Relaxed structures from a DFT study of HNMe2 adsorbed on hydroxylated anatase TiO2(001), with 4.7 terminal OH per nm²

They can include metastable forms and reference structures, such as a clean host or a free molecule. Learned potentials proposed many of the starting structures, and made any amorphous part.

A slab (C2H19NO78Ti36), relaxed in r2SCAN+rVV10 with the first 63 atoms held:
136
Lattice="11.3252 0 0 0 11.3252 0 0 0 33" pbc="T T F"
H 8.209 0.358 5
H 1.219 0.565 5.51
H 5.074 3.08 5.616
O 7.602 0.597 5.709
H 11.316 2.146 5.725
O 0.296 0.587 5.818
O 3.492 0.589 5.821
H 3.692 1.567 5.768
H 7.426 2.144 5.76
O 11.254 3.138 5.788
O 4.137 3.077 5.883
O 7.269 3.125 5.881
O 0.017 5.879 6.621
O 3.733 5.895 6.627
O 7.56 5.909 6.598
O 11.28 9.149 6.622
O 3.805 9.166 6.598
O 7.571 9.197 6.658
Ti 11.31 4.165 7.205
Ti 3.755 10.856 7.22
Ti 7.536 10.867 7.233
Ti 3.772 4.221 7.28
Ti 7.527 4.213 7.252
Ti 11.322 10.812 7.269
Ti -0.001 7.499 7.414
Ti 3.772 7.538 7.405
Ti 7.549 7.511 7.417
O 9.453 11.131 7.65
O 5.666 11.151 7.643
O 1.909 3.917 7.657
O 9.411 4.004 7.693
O 5.644 4.198 7.778
O 5.663 7.532 7.775
O 9.434 7.519 7.785
O 1.884 7.566 7.78
O 1.871 10.9 7.752
O 3.765 3.738 9.233
O 7.541 3.722 9.218
O 11.323 3.737 9.187
O 7.551 11.246 9.197
O 11.315 11.25 9.237
O 3.781 11.277 9.204
O 3.774 7.502 9.328
O 7.546 7.479 9.333
O 11.324 7.494 9.337
Ti 1.874 3.714 9.639
Ti 9.431 3.734 9.633
Ti 5.655 11.305 9.639
Ti 9.438 11.298 9.65
Ti 5.659 3.75 9.663
Ti 1.887 7.501 9.727
Ti 5.658 7.518 9.728
Ti 9.437 7.51 9.728
Ti 1.89 11.271 9.658
O 1.877 1.839 10.058
O 5.665 1.846 10.059
O 9.434 1.844 10.06
O 1.883 5.615 10.093
O 5.657 5.631 10.125
O 9.435 5.617 10.103
O 1.894 9.389 10.119
O 5.66 9.404 10.093
O 9.427 9.398 10.096
O 5.636 11.284 11.607
O 9.46 11.296 11.642
O 1.911 3.723 11.658
O 5.667 3.72 11.695
O 9.372 3.723 11.658
O 1.884 7.511 11.67
O 5.651 7.523 11.7
O 9.454 7.502 11.698
O 1.871 11.296 11.667
Ti 5.669 9.41 12.033
Ti 9.491 9.412 12.05
Ti 5.64 1.826 12.077
Ti 1.882 1.87 12.093
Ti 9.411 1.867 12.078
Ti 1.888 5.615 12.085
Ti 5.67 5.59 12.118
Ti 9.421 5.59 12.115
Ti 1.852 9.414 12.051
O 3.767 9.418 12.445
O 7.564 9.409 12.422
O 3.755 1.818 12.532
O 7.531 1.769 12.483
O 11.306 1.874 12.496
O 11.322 5.538 12.503
O 3.785 5.625 12.52
O 0.015 9.381 12.458
O 7.532 5.659 12.558
O 5.658 1.481 13.994
O 1.896 6.013 13.973
O 1.876 9.357 14.036
O 9.46 9.418 13.998
O 5.676 9.488 13.989
O 1.871 1.832 14.099
O 9.382 1.835 14.068
O 5.635 5.747 14.119
O 9.437 5.674 14.07
Ti 3.793 9.429 14.337
Ti 7.581 9.399 14.321
Ti 3.772 1.44 14.517
Ti 7.538 1.4 14.456
Ti 11.311 1.563 14.454
Ti 0.001 5.952 14.467
Ti 3.774 6.083 14.47
Ti 0.033 9.365 14.481
Ti 7.556 6.026 14.558
O 11.238 11.215 14.849
O 11.167 7.63 15.004
O 3.84 7.769 15.102
O 7.563 7.751 15.091
O 3.683 11.072 15.139
O 7.629 11.066 15.11
O 4.046 2.486 15.929
O 7.232 2.495 15.918
O 0.362 4.968 15.923
O 3.38 4.972 15.891
H 3.839 3.464 15.989
O 7.582 5.065 16.035
O 11.159 2.475 16.09
H 0.172 3.996 16.07
H 7.53 4.074 16.073
H 2.419 4.936 16.077
H 6.299 2.482 16.198
H 10.318 2.42 16.557
N 0.482 9.526 16.686
H 2.248 8.38 16.8
H 0.96 10.42 16.756
H 9.932 10.468 16.898
H 9.945 8.713 17.195
H 0.771 7.537 17.273
C 1.301 8.486 17.326
C 10.492 9.646 17.343
H 1.49 8.734 18.375
H 10.6 9.821 18.418

A slab (C2H19NO78Ti36), relaxed in r2SCAN+rVV10 with the first 63 atoms held:
136
Lattice="11.3252 0 0 0 11.3252 0 0 0 33" pbc="T T F"
H 8.209 0.358 5
H 1.219 0.565 5.51
H 5.074 3.08 5.616
O 7.602 0.597 5.709
H 11.316 2.146 5.725
O 0.296 0.587 5.818
O 3.492 0.589 5.821
H 3.692 1.567 5.768
H 7.426 2.144 5.76
O 11.254 3.138 5.788
O 4.137 3.077 5.883
O 7.269 3.125 5.881
O 0.017 5.879 6.621
O 3.733 5.895 6.627
O 7.56 5.909 6.598
O 11.28 9.149 6.622
O 3.805 9.166 6.598
O 7.571 9.197 6.658
Ti 11.31 4.165 7.205
Ti 3.755 10.856 7.22
Ti 7.536 10.867 7.233
Ti 3.772 4.221 7.28
Ti 7.527 4.213 7.252
Ti 11.322 10.812 7.269
Ti -0.001 7.499 7.414
Ti 3.772 7.538 7.405
Ti 7.549 7.511 7.417
O 9.453 11.131 7.65
O 5.666 11.151 7.643
O 1.909 3.917 7.657
O 9.411 4.004 7.693
O 5.644 4.198 7.778
O 5.663 7.532 7.775
O 9.434 7.519 7.785
O 1.884 7.566 7.78
O 1.871 10.9 7.752
O 3.765 3.738 9.233
O 7.541 3.722 9.218
O 11.323 3.737 9.187
O 7.551 11.246 9.197
O 11.315 11.25 9.237
O 3.781 11.277 9.204
O 3.774 7.502 9.328
O 7.546 7.479 9.333
O 11.324 7.494 9.337
Ti 1.874 3.714 9.639
Ti 9.431 3.734 9.633
Ti 5.655 11.305 9.639
Ti 9.438 11.298 9.65
Ti 5.659 3.75 9.663
Ti 1.887 7.501 9.727
Ti 5.658 7.518 9.728
Ti 9.437 7.51 9.728
Ti 1.89 11.271 9.658
O 1.877 1.839 10.058
O 5.665 1.846 10.059
O 9.434 1.844 10.06
O 1.883 5.615 10.093
O 5.657 5.631 10.125
O 9.435 5.617 10.103
O 1.894 9.389 10.119
O 5.66 9.404 10.093
O 9.427 9.398 10.096
O 5.627 11.284 11.612
O 9.46 11.295 11.642
O 1.913 3.721 11.658
O 5.668 3.721 11.694
O 9.371 3.723 11.657
O 1.874 7.511 11.673
O 5.656 7.522 11.697
O 9.454 7.503 11.697
O 1.876 11.296 11.664
Ti 5.665 9.41 12.033
Ti 9.49 9.411 12.048
Ti 5.641 1.831 12.077
Ti 1.883 1.867 12.094
Ti 9.411 1.867 12.075
Ti 1.888 5.611 12.084
Ti 5.668 5.594 12.118
Ti 9.423 5.59 12.117
Ti 1.849 9.413 12.051
O 3.763 9.404 12.446
O 7.562 9.412 12.421
O 3.755 1.82 12.535
O 7.532 1.762 12.477
O 11.307 1.871 12.496
O 11.321 5.535 12.5
O 3.787 5.633 12.517
O 0.012 9.392 12.458
O 7.532 5.656 12.562
O 5.664 1.52 14
O 1.9 5.98 13.972
O 1.87 9.4 14.041
O 9.458 9.401 13.999
O 5.673 9.457 13.989
O 1.869 1.816 14.103
O 9.38 1.841 14.064
O 9.439 5.682 14.072
O 5.632 5.763 14.119
Ti 3.787 9.422 14.338
Ti 7.576 9.392 14.319
Ti 3.777 1.444 14.52
Ti 7.542 1.401 14.454
Ti 11.308 1.563 14.453
Ti 0.005 5.946 14.468
Ti 3.771 6.085 14.474
Ti 0.025 9.389 14.482
Ti 7.556 6.026 14.557
O 11.211 11.217 14.865
O 11.214 7.627 14.985
O 7.568 7.749 15.101
O 3.799 7.769 15.115
O 3.728 11.074 15.126
O 7.619 11.062 15.096
O 4.026 2.473 15.948
O 7.268 2.478 15.938
O 0.359 4.971 15.933
O 3.392 4.967 15.894
H 3.838 3.454 16.004
O 7.58 5.056 16.029
O 11.143 2.478 16.086
H 0.173 3.999 16.074
H 7.538 4.065 16.072
H 2.434 4.935 16.089
H 6.347 2.45 16.249
H 10.283 2.446 16.521
N 0.357 9.428 16.723
H 0.788 8.521 16.881
H 9.778 8.543 16.918
H 2.166 10.5 16.867
H 9.811 10.32 17.037
H 0.709 0.117 17.19
C 10.329 9.399 17.309
C 1.185 10.474 17.338
H 10.372 9.329 18.4
H 1.299 10.294 18.411

A slab (C2H19NO78Ti36), relaxed in r2SCAN+rVV10 with the first 63 atoms held:
136
Lattice="11.3252 0 0 0 11.3252 0 0 0 33" pbc="T T F"
H 8.209 0.358 5
H 1.219 0.565 5.51
H 5.074 3.08 5.616
O 7.602 0.597 5.709
H 11.316 2.146 5.725
O 0.296 0.587 5.818
O 3.492 0.589 5.821
H 3.692 1.567 5.768
H 7.426 2.144 5.76
O 11.254 3.138 5.788
O 4.137 3.077 5.883
O 7.269 3.125 5.881
O 0.017 5.879 6.621
O 3.733 5.895 6.627
O 7.56 5.909 6.598
O 11.28 9.149 6.622
O 3.805 9.166 6.598
O 7.571 9.197 6.658
Ti 11.31 4.165 7.205
Ti 3.755 10.856 7.22
Ti 7.536 10.867 7.233
Ti 3.772 4.221 7.28
Ti 7.527 4.213 7.252
Ti 11.322 10.812 7.269
Ti -0.001 7.499 7.414
Ti 3.772 7.538 7.405
Ti 7.549 7.511 7.417
O 9.453 11.131 7.65
O 5.666 11.151 7.643
O 1.909 3.917 7.657
O 9.411 4.004 7.693
O 5.644 4.198 7.778
O 5.663 7.532 7.775
O 9.434 7.519 7.785
O 1.884 7.566 7.78
O 1.871 10.9 7.752
O 3.765 3.738 9.233
O 7.541 3.722 9.218
O 11.323 3.737 9.187
O 7.551 11.246 9.197
O 11.315 11.25 9.237
O 3.781 11.277 9.204
O 3.774 7.502 9.328
O 7.546 7.479 9.333
O 11.324 7.494 9.337
Ti 1.874 3.714 9.639
Ti 9.431 3.734 9.633
Ti 5.655 11.305 9.639
Ti 9.438 11.298 9.65
Ti 5.659 3.75 9.663
Ti 1.887 7.501 9.727
Ti 5.658 7.518 9.728
Ti 9.437 7.51 9.728
Ti 1.89 11.271 9.658
O 1.877 1.839 10.058
O 5.665 1.846 10.059
O 9.434 1.844 10.06
O 1.883 5.615 10.093
O 5.657 5.631 10.125
O 9.435 5.617 10.103
O 1.894 9.389 10.119
O 5.66 9.404 10.093
O 9.427 9.398 10.096
O 1.883 11.29 11.648
O 5.647 11.287 11.608
O 9.442 11.296 11.635
O 1.883 3.724 11.676
O 5.672 3.726 11.692
O 9.413 3.728 11.68
O 1.871 7.512 11.67
O 5.662 7.516 11.699
O 9.44 7.509 11.689
Ti 1.875 9.41 12.041
Ti 5.659 9.411 12.029
Ti 9.441 9.415 12.031
Ti 1.871 1.85 12.108
Ti 5.657 1.832 12.078
Ti 9.443 1.862 12.098
Ti 1.871 5.607 12.092
Ti 5.671 5.59 12.123
Ti 9.433 5.598 12.127
O 3.768 9.414 12.433
O 7.548 9.418 12.421
O 11.322 9.42 12.44
O 7.546 1.817 12.513
O 3.774 1.852 12.526
O 11.312 1.858 12.539
O 3.777 5.63 12.529
O 11.318 5.595 12.545
O 7.54 5.632 12.582
O 5.665 1.427 13.986
O 1.9 1.561 14.046
O 1.891 6.035 13.988
O 1.884 9.383 13.998
O 5.66 9.438 13.977
O 9.432 9.396 13.98
O 9.401 1.624 14.077
O 5.629 5.753 14.127
O 9.452 5.848 14.08
Ti 3.771 9.395 14.348
Ti 7.547 9.381 14.34
Ti 11.318 9.397 14.374
Ti 3.784 1.364 14.481
Ti 7.545 1.354 14.469
Ti 11.315 1.397 14.542
Ti 0.009 6.078 14.521
Ti 3.77 6.076 14.471
Ti 7.557 6.039 14.568
O 3.818 7.749 15.13
O 7.522 7.753 15.137
O 7.572 11.019 15.148
O 11.305 7.768 15.18
O 3.747 11.018 15.179
O 11.321 11.012 15.209
O 0.048 2.45 15.907
O 3.966 2.436 15.91
O 7.216 2.485 15.894
H 3.782 3.424 15.904
H 0.122 3.97 15.9
O 3.358 4.922 15.874
O 0.273 4.974 15.896
H 7.575 4.048 16.048
H 2.392 4.913 16.021
O 7.615 5.04 16.018
H 6.272 2.503 16.126
H 0.614 2.025 17.111
H 2.679 0.693 17.281
H 1.213 11.05 17.522
H 2.698 3.016 17.927
C 1.85 0.491 17.957
N 1.061 1.736 18.105
C 1.853 2.884 18.599
H 1.228 3.775 18.582
H 0.269 1.571 18.72
H 2.233 0.175 18.927
H 2.212 2.689 19.608

A slab (C2H19NO78Ti36), relaxed in r2SCAN+rVV10 with the first 63 atoms held:
136
Lattice="11.3252 0 0 0 11.3252 0 0 0 33" pbc="T T F"
H 8.209 0.358 5
H 1.219 0.565 5.51
H 5.074 3.08 5.616
O 7.602 0.597 5.709
H 11.316 2.146 5.725
O 0.296 0.587 5.818
O 3.492 0.589 5.821
H 3.692 1.567 5.768
H 7.426 2.144 5.76
O 11.254 3.138 5.788
O 4.137 3.077 5.883
O 7.269 3.125 5.881
O 0.017 5.879 6.621
O 3.733 5.895 6.627
O 7.56 5.909 6.598
O 11.28 9.149 6.622
O 3.805 9.166 6.598
O 7.571 9.197 6.658
Ti 11.31 4.165 7.205
Ti 3.755 10.856 7.22
Ti 7.536 10.867 7.233
Ti 3.772 4.221 7.28
Ti 7.527 4.213 7.252
Ti 11.322 10.812 7.269
Ti -0.001 7.499 7.414
Ti 3.772 7.538 7.405
Ti 7.549 7.511 7.417
O 9.453 11.131 7.65
O 5.666 11.151 7.643
O 1.909 3.917 7.657
O 9.411 4.004 7.693
O 5.644 4.198 7.778
O 5.663 7.532 7.775
O 9.434 7.519 7.785
O 1.884 7.566 7.78
O 1.871 10.9 7.752
O 3.765 3.738 9.233
O 7.541 3.722 9.218
O 11.323 3.737 9.187
O 7.551 11.246 9.197
O 11.315 11.25 9.237
O 3.781 11.277 9.204
O 3.774 7.502 9.328
O 7.546 7.479 9.333
O 11.324 7.494 9.337
Ti 1.874 3.714 9.639
Ti 9.431 3.734 9.633
Ti 5.655 11.305 9.639
Ti 9.438 11.298 9.65
Ti 5.659 3.75 9.663
Ti 1.887 7.501 9.727
Ti 5.658 7.518 9.728
Ti 9.437 7.51 9.728
Ti 1.89 11.271 9.658
O 1.877 1.839 10.058
O 5.665 1.846 10.059
O 9.434 1.844 10.06
O 1.883 5.615 10.093
O 5.657 5.631 10.125
O 9.435 5.617 10.103
O 1.894 9.389 10.119
O 5.66 9.404 10.093
O 9.427 9.398 10.096
O 5.64 11.283 11.599
O 9.441 11.296 11.635
O 1.878 3.725 11.675
O 5.669 3.726 11.693
O 9.419 3.728 11.681
O 1.871 7.512 11.673
O 5.662 7.516 11.699
O 9.438 7.51 11.688
O 1.888 11.294 11.652
Ti 1.876 9.412 12.043
Ti 5.655 9.409 12.03
Ti 9.441 9.415 12.032
Ti 5.648 1.828 12.068
Ti 1.876 1.854 12.11
Ti 9.445 1.862 12.099
Ti 1.872 5.608 12.095
Ti 5.666 5.589 12.123
Ti 9.436 5.599 12.126
O 3.768 9.416 12.438
O 7.546 9.424 12.423
O 11.321 9.427 12.441
O 7.542 1.819 12.499
O 3.772 1.863 12.53
O 11.315 1.854 12.546
O 3.776 5.63 12.53
O 11.319 5.602 12.546
O 7.54 5.631 12.581
O 5.666 1.355 13.954
O 1.89 6.017 13.998
O 1.881 9.395 13.999
O 5.661 9.435 13.981
O 9.431 9.384 13.978
O 1.905 1.596 14.065
O 9.391 1.618 14.074
O 5.631 5.759 14.124
O 9.45 5.858 14.078
Ti 7.546 9.376 14.342
Ti 7.531 1.333 14.437
Ti 3.77 9.404 14.356
Ti 11.319 9.41 14.376
Ti 0.001 1.41 14.543
Ti 3.788 1.373 14.494
Ti 0.008 6.091 14.525
Ti 3.769 6.079 14.479
Ti 7.556 6.038 14.556
O 7.526 7.745 15.142
O 3.811 7.752 15.13
O 11.304 7.778 15.181
O 3.748 11.022 15.179
O 7.594 11.012 15.16
O 11.289 11.026 15.205
O 4.113 2.472 15.866
O 7.148 2.467 15.863
O 11.302 2.493 15.888
H 3.858 3.441 15.928
H 0.134 3.996 15.884
O 3.398 4.934 15.893
O 0.238 5.005 15.919
H 6.184 2.483 16.037
H 7.468 4.019 15.958
O 7.608 5.004 15.996
H 2.446 4.918 16.101
H 10.715 2.305 17.126
H 8.476 1.304 17.414
H 9.823 0.182 17.706
H 8.837 3.71 17.706
C 9.29 1.051 18.09
N 10.224 2.199 18.137
C 9.58 3.49 18.469
H 10.335 4.273 18.451
H 10.974 2.006 18.795
H 8.892 0.849 19.084
H 9.104 3.433 19.447

A slab (C2H19NO78Ti36), relaxed in r2SCAN+rVV10 with the first 63 atoms held:
136
Lattice="11.3252 0 0 0 11.3252 0 0 0 33" pbc="T T F"
H 8.209 0.358 5
H 1.219 0.565 5.51
H 5.074 3.08 5.616
O 7.602 0.597 5.709
H 11.316 2.146 5.725
O 0.296 0.587 5.818
O 3.492 0.589 5.821
H 3.692 1.567 5.768
H 7.426 2.144 5.76
O 11.254 3.138 5.788
O 4.137 3.077 5.883
O 7.269 3.125 5.881
O 0.017 5.879 6.621
O 3.733 5.895 6.627
O 7.56 5.909 6.598
O 11.28 9.149 6.622
O 3.805 9.166 6.598
O 7.571 9.197 6.658
Ti 11.31 4.165 7.205
Ti 3.755 10.856 7.22
Ti 7.536 10.867 7.233
Ti 3.772 4.221 7.28
Ti 7.527 4.213 7.252
Ti 11.322 10.812 7.269
Ti -0.001 7.499 7.414
Ti 3.772 7.538 7.405
Ti 7.549 7.511 7.417
O 9.453 11.131 7.65
O 5.666 11.151 7.643
O 1.909 3.917 7.657
O 9.411 4.004 7.693
O 5.644 4.198 7.778
O 5.663 7.532 7.775
O 9.434 7.519 7.785
O 1.884 7.566 7.78
O 1.871 10.9 7.752
O 3.765 3.738 9.233
O 7.541 3.722 9.218
O 11.323 3.737 9.187
O 7.551 11.246 9.197
O 11.315 11.25 9.237
O 3.781 11.277 9.204
O 3.774 7.502 9.328
O 7.546 7.479 9.333
O 11.324 7.494 9.337
Ti 1.874 3.714 9.639
Ti 9.431 3.734 9.633
Ti 5.655 11.305 9.639
Ti 9.438 11.298 9.65
Ti 5.659 3.75 9.663
Ti 1.887 7.501 9.727
Ti 5.658 7.518 9.728
Ti 9.437 7.51 9.728
Ti 1.89 11.271 9.658
O 1.877 1.839 10.058
O 5.665 1.846 10.059
O 9.434 1.844 10.06
O 1.883 5.615 10.093
O 5.657 5.631 10.125
O 9.435 5.617 10.103
O 1.894 9.389 10.119
O 5.66 9.404 10.093
O 9.427 9.398 10.096
O 5.637 11.282 11.597
O 9.444 11.298 11.638
O 1.877 3.725 11.674
O 5.673 3.725 11.692
O 9.417 3.728 11.682
O 1.871 7.512 11.674
O 5.661 7.516 11.699
O 9.443 7.51 11.687
O 1.888 11.295 11.652
Ti 1.874 9.413 12.044
Ti 5.654 9.409 12.03
Ti 9.446 9.415 12.032
Ti 5.642 1.827 12.062
Ti 1.874 1.854 12.111
Ti 9.45 1.864 12.101
Ti 1.873 5.607 12.097
Ti 5.666 5.589 12.121
Ti 9.442 5.601 12.125
O 3.768 9.416 12.438
O 7.546 9.423 12.42
O 11.323 9.432 12.441
O 7.542 1.807 12.494
O 3.772 1.865 12.526
O 11.313 1.855 12.549
O 3.778 5.629 12.529
O 11.32 5.602 12.546
O 7.542 5.635 12.577
O 5.663 1.345 13.946
O 1.894 6.007 14.001
O 1.882 9.393 13.999
O 5.663 9.437 13.981
O 9.431 9.375 13.975
O 1.911 1.606 14.067
O 9.381 1.646 14.092
O 5.636 5.75 14.123
O 9.449 5.861 14.077
Ti 7.549 9.371 14.335
Ti 7.524 1.326 14.42
Ti 3.769 9.403 14.355
Ti 11.319 9.415 14.382
Ti 3.788 1.374 14.493
Ti 7.56 6.04 14.547
Ti 0.012 6.093 14.531
Ti 3.771 6.074 14.481
Ti 0.007 1.423 14.557
O 3.815 7.748 15.125
O 7.525 7.742 15.137
O 7.604 11.013 15.148
O 11.306 7.778 15.184
O 3.75 11.024 15.174
O 11.281 11.024 15.204
O 4.153 2.473 15.861
O 7.1 2.454 15.869
O 11.303 2.51 15.879
H 3.882 3.437 15.931
H 0.159 3.996 15.901
H 7.384 4.039 15.932
O 3.417 4.929 15.897
O 0.227 5.013 15.925
H 6.131 2.451 16.034
O 7.611 5.001 15.994
H 2.474 4.92 16.136
H 10.111 2.549 16.821
H 8.433 2.592 17.062
H 9.258 0.43 17.463
N 9.331 2.523 17.566
H 9.409 4.586 17.884
C 9.406 1.2 18.22
C 9.505 3.676 18.472
H 10.392 1.083 18.664
H 10.498 3.625 18.914
H 8.636 1.121 18.985
H 8.744 3.649 19.25

A slab (C2H19NO78Ti36), relaxed in r2SCAN+rVV10 with the first 63 atoms held:
136
Lattice="11.3252 0 0 0 11.3252 0 0 0 33" pbc="T T F"
H 8.209 0.358 5
H 1.219 0.565 5.51
H 5.074 3.08 5.616
O 7.602 0.597 5.709
H 11.316 2.146 5.725
O 0.296 0.587 5.818
O 3.492 0.589 5.821
H 3.692 1.567 5.768
H 7.426 2.144 5.76
O 11.254 3.138 5.788
O 4.137 3.077 5.883
O 7.269 3.125 5.881
O 0.017 5.879 6.621
O 3.733 5.895 6.627
O 7.56 5.909 6.598
O 11.28 9.149 6.622
O 3.805 9.166 6.598
O 7.571 9.197 6.658
Ti 11.31 4.165 7.205
Ti 3.755 10.856 7.22
Ti 7.536 10.867 7.233
Ti 3.772 4.221 7.28
Ti 7.527 4.213 7.252
Ti 11.322 10.812 7.269
Ti -0.001 7.499 7.414
Ti 3.772 7.538 7.405
Ti 7.549 7.511 7.417
O 9.453 11.131 7.65
O 5.666 11.151 7.643
O 1.909 3.917 7.657
O 9.411 4.004 7.693
O 5.644 4.198 7.778
O 5.663 7.532 7.775
O 9.434 7.519 7.785
O 1.884 7.566 7.78
O 1.871 10.9 7.752
O 3.765 3.738 9.233
O 7.541 3.722 9.218
O 11.323 3.737 9.187
O 7.551 11.246 9.197
O 11.315 11.25 9.237
O 3.781 11.277 9.204
O 3.774 7.502 9.328
O 7.546 7.479 9.333
O 11.324 7.494 9.337
Ti 1.874 3.714 9.639
Ti 9.431 3.734 9.633
Ti 5.655 11.305 9.639
Ti 9.438 11.298 9.65
Ti 5.659 3.75 9.663
Ti 1.887 7.501 9.727
Ti 5.658 7.518 9.728
Ti 9.437 7.51 9.728
Ti 1.89 11.271 9.658
O 1.877 1.839 10.058
O 5.665 1.846 10.059
O 9.434 1.844 10.06
O 1.883 5.615 10.093
O 5.657 5.631 10.125
O 9.435 5.617 10.103
O 1.894 9.389 10.119
O 5.66 9.404 10.093
O 9.427 9.398 10.096
O 5.635 11.282 11.596
O 9.443 11.298 11.638
O 1.876 3.725 11.674
O 5.672 3.725 11.692
O 9.416 3.727 11.682
O 1.871 7.512 11.674
O 5.66 7.516 11.699
O 9.441 7.51 11.687
O 1.887 11.295 11.652
Ti 1.873 9.413 12.044
Ti 5.653 9.409 12.03
Ti 9.445 9.415 12.032
Ti 5.641 1.827 12.062
Ti 1.872 1.855 12.111
Ti 9.449 1.864 12.101
Ti 1.871 5.608 12.097
Ti 5.665 5.589 12.122
Ti 9.44 5.601 12.126
O 3.767 9.416 12.438
O 7.545 9.425 12.42
O 11.322 9.431 12.441
O 7.541 1.807 12.493
O 3.77 1.865 12.526
O 11.312 1.856 12.549
O 3.777 5.629 12.53
O 11.319 5.602 12.546
O 7.54 5.635 12.577
O 5.662 1.341 13.944
O 1.893 6.004 14.002
O 1.881 9.392 13.999
O 5.662 9.435 13.981
O 9.43 9.373 13.975
O 1.91 1.605 14.068
O 9.38 1.643 14.092
O 5.635 5.748 14.124
O 9.448 5.858 14.077
Ti 7.547 9.37 14.335
Ti 7.522 1.324 14.418
Ti 3.768 9.402 14.355
Ti 11.318 9.412 14.382
Ti 3.787 1.372 14.493
Ti 7.558 6.039 14.549
Ti 0.01 6.09 14.532
Ti 3.77 6.072 14.481
Ti 0.006 1.421 14.558
O 3.814 7.746 15.125
O 7.524 7.741 15.136
O 7.604 11.012 15.148
O 11.306 7.776 15.184
O 3.749 11.023 15.174
O 11.28 11.021 15.204
O 4.156 2.473 15.858
O 7.097 2.454 15.864
O 11.298 2.503 15.882
H 3.882 3.436 15.931
H 0.154 3.991 15.903
H 7.387 4.04 15.935
O 3.415 4.927 15.897
O 0.225 5.008 15.925
H 6.128 2.454 16.027
O 7.611 5.003 15.997
H 2.471 4.916 16.136
H 10.102 2.523 16.823
H 8.421 2.556 17.062
H 9.25 0.388 17.408
N 9.32 2.476 17.564
H 9.396 4.532 17.934
C 9.398 1.137 18.185
C 9.491 3.607 18.498
H 10.384 1.011 18.626
H 8.627 1.038 18.948
H 10.482 3.545 18.944
H 8.728 3.561 19.274

A slab (C2H19NO78Ti36), relaxed in r2SCAN+rVV10 with the first 63 atoms held:
136
Lattice="11.3252 0 0 0 11.3252 0 0 0 33" pbc="T T F"
H 8.209 0.358 5
H 1.219 0.565 5.51
H 5.074 3.08 5.616
O 7.602 0.597 5.709
H 11.316 2.146 5.725
O 0.296 0.587 5.818
O 3.492 0.589 5.821
H 3.692 1.567 5.768
H 7.426 2.144 5.76
O 11.254 3.138 5.788
O 4.137 3.077 5.883
O 7.269 3.125 5.881
O 0.017 5.879 6.621
O 3.733 5.895 6.627
O 7.56 5.909 6.598
O 11.28 9.149 6.622
O 3.805 9.166 6.598
O 7.571 9.197 6.658
Ti 11.31 4.165 7.205
Ti 3.755 10.856 7.22
Ti 7.536 10.867 7.233
Ti 3.772 4.221 7.28
Ti 7.527 4.213 7.252
Ti 11.322 10.812 7.269
Ti -0.001 7.499 7.414
Ti 3.772 7.538 7.405
Ti 7.549 7.511 7.417
O 9.453 11.131 7.65
O 5.666 11.151 7.643
O 1.909 3.917 7.657
O 9.411 4.004 7.693
O 5.644 4.198 7.778
O 5.663 7.532 7.775
O 9.434 7.519 7.785
O 1.884 7.566 7.78
O 1.871 10.9 7.752
O 3.765 3.738 9.233
O 7.541 3.722 9.218
O 11.323 3.737 9.187
O 7.551 11.246 9.197
O 11.315 11.25 9.237
O 3.781 11.277 9.204
O 3.774 7.502 9.328
O 7.546 7.479 9.333
O 11.324 7.494 9.337
Ti 1.874 3.714 9.639
Ti 9.431 3.734 9.633
Ti 5.655 11.305 9.639
Ti 9.438 11.298 9.65
Ti 5.659 3.75 9.663
Ti 1.887 7.501 9.727
Ti 5.658 7.518 9.728
Ti 9.437 7.51 9.728
Ti 1.89 11.271 9.658
O 1.877 1.839 10.058
O 5.665 1.846 10.059
O 9.434 1.844 10.06
O 1.883 5.615 10.093
O 5.657 5.631 10.125
O 9.435 5.617 10.103
O 1.894 9.389 10.119
O 5.66 9.404 10.093
O 9.427 9.398 10.096
O 5.664 11.3 11.629
O 9.426 11.28 11.6
O 1.891 3.727 11.672
O 5.644 3.729 11.693
O 9.433 3.724 11.683
O 1.87 7.514 11.667
O 5.67 7.519 11.697
O 9.427 7.506 11.695
O 1.884 11.294 11.657
Ti 1.876 9.416 12.039
Ti 5.671 9.417 12.034
Ti 9.423 9.403 12.035
Ti 5.679 1.846 12.114
Ti 9.42 1.831 12.069
Ti 1.882 1.865 12.096
Ti 1.872 5.618 12.091
Ti 5.663 5.596 12.123
Ti 9.429 5.582 12.128
O 3.771 9.415 12.425
O 7.548 9.433 12.441
O 11.315 9.414 12.437
O 0.002 1.838 12.51
O 7.551 1.873 12.511
O 3.77 5.636 12.527
O 11.317 5.599 12.543
O 3.764 1.821 12.552
O 7.537 5.621 12.585
O 9.453 1.322 13.941
O 1.887 6.056 13.982
O 1.886 9.379 13.99
O 5.655 9.42 13.978
O 9.43 9.425 13.992
O 5.67 1.573 14.06
O 1.858 1.699 14.094
O 5.617 5.789 14.118
O 9.45 5.811 14.095
Ti 3.772 9.413 14.336
Ti 7.545 9.391 14.383
Ti 11.316 9.395 14.359
Ti 7.59 1.343 14.508
Ti 3.773 1.416 14.499
Ti 11.308 1.372 14.459
Ti 0.008 6.079 14.517
Ti 3.759 6.102 14.474
Ti 7.545 6.033 14.564
O 3.808 7.773 15.131
O 3.759 11.063 15.135
O 7.526 7.739 15.155
O 11.293 7.768 15.161
O 0.055 11.039 15.151
O 7.501 10.976 15.245
O 7.847 2.443 15.807
O 10.871 2.546 15.815
H 3.645 3.47 15.936
H 0.051 4.041 15.947
H 7.718 3.98 15.904
O 0.325 5.002 15.909
O 3.353 4.972 15.896
O 3.831 2.478 15.965
H 9.909 2.575 15.986
O 7.552 4.971 15.98
H 2.395 4.994 16.093
H 5.086 2.378 17.012
H 6.755 2.38 16.971
H 5.963 0.227 17.501
N 5.931 2.314 17.636
H 5.962 4.377 17.978
C 5.947 0.987 18.28
C 5.939 3.461 18.565
H 5.055 0.871 18.895
H 6.84 0.895 18.895
H 5.044 3.431 19.184
H 6.827 3.41 19.192
